Relaxed structures: P4/nmm SmSF(001) on P4mm BaTiO3(100)

1 cell of SmSF(001) on 1 of BaTiO3(100), with [010] along [010]; the film is strained by +4.4% and +2.8% in the plane and −3.0% along its normal. The learned potential PET-MAD placed the film on the substrate, for up to three pairs of terminations. DFT then relaxed up to 6 Å on each side of the interface, with the rest of the substrate held and the rest of the film rigid, and the same atoms of each slab alone.

The interface (5 Ba, 6 F, 15 O, 6 S, 6 Sm and 5 Ti atoms), relaxed in r2SCAN+rVV10:
43
Lattice="3.9762 0 0 0 4.0379 0 0 0 51.2" pbc="T T F"
Ba 0.01 0.02 6.703
O 1.981 1.968 6.658
O 3.968 1.98 8.569
Ti 2.004 2.074 8.551
O 1.986 3.969 8.561
Ba 0.004 0.014 10.608
O 1.986 1.972 10.598
O 0 1.974 12.569
Ti 1.988 2.087 12.569
O 1.988 3.953 12.569
Ba 0 0.013 14.557
O 1.988 1.974 14.557
O 0 1.974 16.545
Ti 1.988 2.087 16.545
O 1.988 3.953 16.545
Ba 0 0.013 18.533
O 1.988 1.974 18.533
O 0.038 1.974 20.52
Ti 1.927 2.101 20.51
O 1.999 3.945 20.52
O 2.014 1.963 22.502
Ba 3.948 0.02 22.557
Ti 1.893 2.115 24.42
O 0.069 1.97 24.5
O 2.001 3.917 24.507
S 2.112 1.841 26.941
Sm 0.131 3.851 27.602
F 2.113 3.87 29.131
F 0.12 1.854 29.155
Sm 2.108 1.856 30.634
S 0.119 3.878 31.442
S 2.107 1.857 33.436
Sm 0.119 3.876 34.248
F 2.108 3.876 35.749
F 0.119 1.858 35.775
Sm 2.108 1.859 37.276
S 0.119 3.878 38.088
S 2.107 1.857 40.082
Sm 0.115 3.875 40.84
F 0.117 1.862 42.306
F 2.106 3.877 42.283
Sm 2.103 1.858 43.731
S 0.111 3.884 44.613

The strained slab of P4/nmm SmSF(001) alone (6 F, 6 S and 6 Sm atoms), relaxed in r2SCAN+rVV10:
18
Lattice="3.9762 0 0 0 4.0379 0 0 0 30.72" pbc="T T F"
S 2.101 1.889 6.362
Sm 0.109 3.906 7.254
F 2.096 3.907 8.74
F 0.11 1.889 8.76
Sm 2.096 1.886 10.234
S 0.108 3.908 11.044
S 2.096 1.887 13.038
Sm 0.108 3.906 13.85
F 0.109 1.888 15.377
F 2.097 3.906 15.351
Sm 2.097 1.889 16.878
S 0.108 3.908 17.691
S 2.096 1.887 19.684
Sm 0.104 3.905 20.442
F 0.106 1.892 21.909
F 2.096 3.907 21.885
Sm 2.092 1.888 23.333
S 0.1 3.914 24.215

The interface (5 Ba, 6 F, 15 O, 6 S, 6 Sm and 5 Ti atoms), relaxed in r2SCAN+rVV10:
43
Lattice="3.9762 0 0 0 4.0379 0 0 0 51.84" pbc="T T F"
O 0.096 1.929 6.542
O 2.035 3.887 6.563
Ti 1.912 2.096 6.674
Ba 3.957 0.009 8.474
O 2.011 1.966 8.554
O 0.048 1.962 10.541
O 2.007 3.935 10.544
Ti 1.919 2.101 10.559
Ba 0 0.013 12.527
O 1.988 1.974 12.527
O 0 1.974 14.515
Ti 1.988 2.087 14.515
O 1.988 3.953 14.515
Ba 0 0.013 16.503
O 1.988 1.974 16.503
O 0 1.974 18.491
Ti 1.988 2.087 18.491
O 1.988 3.953 18.491
Ba 3.971 0.01 20.46
O 1.993 1.975 20.466
O 0.013 1.986 22.482
Ti 1.958 2.071 22.515
O 1.991 3.97 22.486
Ba 3.965 0.009 24.353
O 1.992 1.978 24.43
S 3.971 4.006 27.567
Sm 1.983 2.003 28.377
F 3.97 1.989 29.867
F 1.983 4.002 29.888
Sm 3.971 4.003 31.376
S 1.982 1.984 32.177
S 3.97 4.001 34.17
Sm 1.982 1.982 34.982
F 3.97 1.982 36.484
F 1.982 4.002 36.509
Sm 3.97 4.002 38.011
S 1.982 1.984 38.823
S 3.97 4.001 40.816
Sm 1.977 1.981 41.575
F 3.969 1.983 43.017
F 1.98 4.006 43.041
Sm 3.965 4.002 44.465
S 1.974 1.99 45.347
